Relaxed point defects in TiRu2CoAl2 (P3m1)

Each is one defect in a periodic cell, named by the atoms that it adds and removes. Nearby atoms may have rearranged, and its site needn't be the most stable one. Unless it was free, the lattice is the bulk crystal's, which may come from another functional.

One Ti vacancy (Al28Co14Ru28Ti13, net moment 3.5 μB), relaxed in r2SCAN:
83
Lattice="4.2059 0 -10.2517 8.4117 7.2848 0 2.1029 -10.9271 0" pbc="T T T"
Ti 8.415 -7.298 -10.236
Ti 6.295 -3.638 -10.236
Ti 10.525 -3.633 -10.225
Ti 8.404 0.012 -10.244
Ti 12.611 -0.013 -10.237
Ti 10.529 3.643 -10.238
Co 6.308 -8.624 -9.417
Co 8.41 -4.857 -9.398
Co 12.727 -4.795 -9.419
Co 6.201 -1.152 -9.419
Co 10.506 -1.208 -9.39
Co 8.42 2.433 -9.39
Co 12.618 2.418 -9.39
Al 10.49 -6.08 -8.564
Al 6.312 -6.045 -8.568
Al 8.434 -2.443 -8.563
Al 10.514 1.213 -8.577
Al 4.204 -2.483 -8.549
Al 12.57 -2.402 -8.543
Al 6.358 1.239 -8.549
Ru 4.207 -0.001 -7.892
Ru 8.396 -7.286 -7.713
Ru 10.521 -3.654 -7.703
Ru 6.315 -3.63 -7.713
Ru 8.413 -0.009 -7.714
Ru 12.626 0.004 -7.714
Ru 10.506 3.647 -7.714
Al 6.304 -8.516 -6.818
Al 4.207 -4.851 -6.843
Al 8.416 -4.854 -6.841
Al 6.301 -1.207 -6.818
Al 10.52 -1.222 -6.843
Al 8.406 2.429 -6.84
Al 10.524 6.079 -6.822
Ru 6.308 -6.069 -5.988
Ru 4.206 -2.427 -5.985
Ru 8.418 -2.43 -5.979
Ru 12.616 -2.432 -5.975
Ru 6.307 1.213 -5.986
Ru 10.515 1.214 -5.995
Ru 8.41 4.859 -5.98
Ti 4.207 0.001 -5.158
Ti 4.211 -7.284 -5.1
Ti 6.316 -3.638 -5.096
Ti 8.412 -0.005 -5.099
Ti 6.307 3.645 -5.096
Ti 10.508 3.642 -5.101
Ti 10.513 -3.648 -5.026
Co 6.309 -8.502 -4.264
Co 4.205 -4.852 -4.267
Co 8.404 -4.859 -4.271
Co 2.113 -1.219 -4.277
Co 6.305 -1.212 -4.264
Co 10.522 -1.207 -4.278
Co 8.408 2.423 -4.265
Al 4.219 -9.719 -3.429
Al 6.308 -6.071 -3.441
Al 4.206 -2.422 -3.442
Al 8.411 -2.421 -3.428
Al 6.303 1.21 -3.446
Al 10.514 1.214 -3.445
Al 8.407 4.85 -3.43
Ru 4.208 -7.283 -2.587
Ru 2.1 -3.645 -2.587
Ru 6.308 -3.64 -2.585
Ru 4.217 -0.004 -2.596
Ru 8.411 0.01 -2.585
Ru 6.3 3.635 -2.583
Ru 10.516 -3.644 -2.521
Al 8.396 -4.866 -1.759
Al 2.123 -1.221 -1.762
Al 10.513 -1.197 -1.76
Al 4.207 -4.855 -1.708
Al 6.348 -1.236 -1.699
Al 4.166 2.401 -1.699
Al 8.41 2.474 -1.698
Ru 2.098 -6.07 -0.853
Ru 6.311 -6.076 -0.85
Ru 6.31 1.214 -0.856
Ru 8.492 -2.475 -0.81
Ru 4.209 -2.425 -0.85
Ru 2.022 1.168 -0.814
Ru 8.412 4.949 -0.816

One Co vacancy (Al28Co13Ru28Ti14, net moment 0.7 μB), relaxed in r2SCAN:
83
Lattice="4.2059 0 -10.2517 8.4117 7.2848 0 2.1029 -10.9271 0" pbc="T T T"
Ti 8.395 -7.293 -10.2
Ti 6.307 -3.632 -10.222
Ti 10.506 -3.649 -10.222
Ti 4.207 0.018 -10.202
Ti 8.421 -0.004 -10.221
Ti 12.633 -0.01 -10.202
Ti 10.515 3.642 -10.223
Co 8.408 -4.863 -9.392
Co 12.621 -4.855 -9.396
Co 6.305 -1.208 -9.392
Co 10.522 -1.214 -9.392
Co 8.409 2.431 -9.395
Co 12.616 2.424 -9.396
Al 10.519 -6.071 -8.579
Al 6.307 -6.041 -8.568
Al 4.203 -2.432 -8.58
Al 8.411 -2.428 -8.572
Al 12.593 -2.446 -8.568
Al 6.336 1.201 -8.569
Al 10.513 1.219 -8.579
Ru 8.419 -7.28 -7.7
Ru 10.505 -3.65 -7.708
Ru 6.306 -3.632 -7.709
Ru 4.208 -0.01 -7.7
Ru 8.423 -0.003 -7.708
Ru 12.61 0.004 -7.7
Ru 10.514 3.643 -7.706
Al 6.308 -8.499 -6.821
Al 4.21 -4.846 -6.847
Al 8.403 -4.845 -6.838
Al 6.323 -1.213 -6.839
Al 10.509 -1.227 -6.842
Al 8.42 2.419 -6.845
Al 10.503 6.069 -6.847
Ru 6.307 -6.077 -5.996
Ru 4.205 -2.426 -5.989
Ru 8.412 -2.428 -5.981
Ru 12.623 -2.426 -5.997
Ru 6.305 1.218 -5.997
Ru 10.516 1.213 -5.99
Ru 8.411 4.855 -5.989
Ti 4.207 -7.284 -5.088
Ti 6.308 -3.641 -5.095
Ti 10.513 -3.647 -5.094
Ti 4.207 0.001 -5.09
Ti 8.413 0.002 -5.093
Ti 6.309 3.643 -5.091
Ti 10.514 3.642 -5.098
Co 6.309 -8.501 -4.264
Co 4.205 -4.855 -4.268
Co 8.408 -4.857 -4.266
Co 2.1 -1.213 -4.268
Co 6.311 -1.213 -4.266
Co 10.516 -1.216 -4.277
Co 8.415 2.427 -4.268
Al 4.201 -9.711 -3.454
Al 8.415 -2.426 -3.451
Al 10.516 1.21 -3.452
Al 6.309 -6.074 -3.445
Al 4.206 -2.427 -3.444
Al 6.315 1.214 -3.446
Al 8.407 4.859 -3.444
Ru 4.201 -7.288 -2.572
Ru 2.1 -3.639 -2.591
Ru 6.307 -3.646 -2.59
Ru 10.513 -3.635 -2.569
Ru 4.209 0 -2.592
Ru 8.418 -0.003 -2.57
Ru 6.31 3.641 -2.584
Al 4.209 -4.854 -1.712
Al 8.409 -4.864 -1.714
Al 2.101 -1.216 -1.712
Al 6.307 -1.212 -1.713
Al 10.516 -1.214 -1.742
Al 4.212 2.43 -1.713
Al 8.408 2.432 -1.713
Ru 2.103 -6.061 -0.861
Ru 6.294 -6.079 -0.855
Ru 4.205 -2.427 -0.862
Ru 8.404 -2.434 -0.862
Ru 2.112 1.211 -0.863
Ru 6.323 1.205 -0.855
Ru 8.411 4.873 -0.855

One Ru vacancy (Al28Co14Ru27Ti14, net moment 0.2 μB), relaxed in r2SCAN:
83
Lattice="4.2059 0 -10.2517 8.4117 7.2848 0 2.1029 -10.9271 0" pbc="T T T"
Ti 8.412 -7.283 -10.225
Ti 6.31 -3.642 -10.225
Ti 10.513 -3.643 -10.225
Ti 4.206 0.001 -10.183
Ti 8.414 0 -10.225
Ti 12.616 0.001 -10.226
Ti 10.513 3.639 -10.225
Co 6.308 -8.485 -9.395
Co 8.411 -4.856 -9.388
Co 12.605 -4.864 -9.394
Co 6.321 -1.219 -9.397
Co 10.517 -1.216 -9.396
Co 8.409 2.425 -9.396
Co 12.617 2.432 -9.394
Al 6.307 -6.054 -8.568
Al 10.5 -6.08 -8.566
Al 4.206 -2.425 -8.565
Al 8.426 -2.435 -8.567
Al 12.62 -2.429 -8.563
Al 6.306 1.212 -8.565
Al 10.514 1.214 -8.567
Ru 8.395 -7.301 -7.708
Ru 6.303 -3.62 -7.708
Ru 10.536 -3.649 -7.707
Ru 8.392 -0.004 -7.711
Ru 12.631 -0.016 -7.71
Ru 10.521 3.662 -7.71
Al 4.204 -4.861 -6.854
Al 10.512 -1.211 -6.853
Al 8.416 2.43 -6.853
Al 6.308 -8.508 -6.842
Al 8.412 -4.856 -6.846
Al 6.303 -1.21 -6.842
Al 10.521 6.074 -6.841
Ru 6.307 -6.066 -5.985
Ru 4.205 -2.414 -5.989
Ru 8.418 -2.429 -5.981
Ru 12.629 -2.436 -5.986
Ru 6.297 1.207 -5.989
Ru 10.515 1.213 -5.988
Ru 8.408 4.853 -5.981
Ti 4.214 -7.277 -5.097
Ti 8.403 -7.277 -5.095
Ti 10.513 -3.654 -5.093
Ti 6.321 -3.636 -5.096
Ti 4.206 0 -5.126
Ti 8.417 -0.012 -5.096
Ti 10.501 3.644 -5.097
Co 6.307 -8.507 -4.275
Co 4.205 -4.855 -4.267
Co 8.413 -4.855 -4.264
Co 2.107 -1.212 -4.274
Co 6.304 -1.21 -4.275
Co 10.517 -1.216 -4.265
Co 8.411 2.428 -4.266
Al 4.211 -9.721 -3.435
Al 6.31 -6.075 -3.446
Al 4.208 -2.422 -3.445
Al 8.411 -2.427 -3.435
Al 6.302 1.211 -3.443
Al 10.514 1.216 -3.449
Al 8.41 4.862 -3.435
Ru 4.201 -7.289 -2.585
Ru 2.105 -3.638 -2.585
Ru 6.31 -3.648 -2.586
Ru 10.514 -3.639 -2.56
Ru 4.207 -0.003 -2.601
Ru 8.412 0.005 -2.583
Ru 6.308 3.642 -2.584
Al 4.206 -4.856 -1.712
Al 8.413 -4.858 -1.714
Al 2.103 -1.21 -1.719
Al 6.316 -1.217 -1.717
Al 10.513 -1.215 -1.712
Al 4.202 2.42 -1.717
Al 8.408 2.438 -1.709
Ru 2.102 -6.062 -0.863
Ru 6.302 -6.076 -0.862
Ru 4.212 -2.429 -0.863
Ru 6.308 1.212 -0.86
Ru 8.425 -2.437 -0.836
Ru 2.09 1.207 -0.838
Ru 8.414 4.874 -0.837

One Al vacancy (Al27Co14Ru28Ti14, net moment 2.4 μB), relaxed in r2SCAN:
83
Lattice="4.2059 0 -10.2517 8.4117 7.2848 0 2.1029 -10.9271 0" pbc="T T T"
Ti 8.418 -7.282 -10.21
Ti 6.306 -3.643 -10.223
Ti 10.513 -3.642 -10.22
Ti 4.204 -0.012 -10.214
Ti 8.412 0.001 -10.216
Ti 12.613 0.003 -10.214
Ti 10.513 3.641 -10.215
Co 8.414 -4.855 -9.389
Co 12.617 -4.86 -9.388
Co 6.303 -1.217 -9.39
Co 10.514 -1.211 -9.387
Co 8.411 2.43 -9.386
Co 12.617 2.424 -9.391
Co 6.309 -8.5 -9.34
Al 6.31 -6.059 -8.581
Al 10.517 -6.071 -8.569
Al 4.202 -2.431 -8.567
Al 8.411 -2.427 -8.565
Al 12.605 -2.435 -8.577
Al 6.317 1.206 -8.584
Al 10.516 1.213 -8.57
Ru 8.393 -7.296 -7.687
Ru 6.306 -3.638 -7.707
Ru 10.51 -3.648 -7.706
Ru 4.203 0.021 -7.684
Ru 8.415 -0.001 -7.708
Ru 12.638 -0.011 -7.684
Ru 10.515 3.64 -7.708
Co 6.309 -8.5 -6.869
Al 8.408 -4.854 -6.834
Al 4.206 -4.849 -6.836
Al 6.31 -1.213 -6.835
Al 10.513 -1.219 -6.835
Al 8.419 2.423 -6.837
Al 10.505 6.064 -6.836
Ru 6.307 -6.097 -6.007
Ru 4.203 -2.405 -5.982
Ru 8.41 -2.428 -5.979
Ru 12.639 -2.419 -6.006
Ru 6.288 1.228 -6.008
Ru 10.536 1.2 -5.983
Ru 8.39 4.842 -5.982
Ti 4.234 -7.303 -5.072
Ti 10.505 -3.652 -5.095
Ti 6.304 -3.631 -5.095
Ti 4.205 0.033 -5.073
Ti 8.423 -0.004 -5.094
Ti 6.278 3.625 -5.071
Ti 10.513 3.639 -5.098
Co 4.209 -4.861 -4.273
Co 8.403 -4.865 -4.267
Co 2.103 -1.211 -4.272
Co 6.304 -1.203 -4.267
Co 10.525 -1.219 -4.266
Co 8.406 2.425 -4.272
Al 4.202 -2.432 -3.455
Al 10.514 1.216 -3.454
Al 8.415 4.854 -3.455
Al 4.179 -9.731 -3.446
Al 6.306 -6.042 -3.447
Al 8.411 -2.428 -3.442
Al 6.334 1.2 -3.447
Ru 4.195 -7.282 -2.57
Ru 2.102 -3.643 -2.579
Ru 6.305 -3.634 -2.581
Ru 10.505 -3.65 -2.577
Ru 4.205 -0.012 -2.574
Ru 8.421 -0.003 -2.577
Ru 6.318 3.647 -2.576
Al 4.209 -4.846 -1.72
Al 8.402 -4.846 -1.711
Al 2.09 -1.217 -1.719
Al 6.322 -1.215 -1.711
Al 10.507 -1.228 -1.71
Al 4.206 2.427 -1.696
Al 8.419 2.418 -1.718
Ru 2.104 -6.072 -0.857
Ru 6.306 -6.078 -0.869
Ru 4.203 -2.428 -0.861
Ru 2.106 1.216 -0.866
Ru 6.304 1.217 -0.869
Ru 8.41 4.854 -0.861
Ru 8.413 -2.429 -0.846
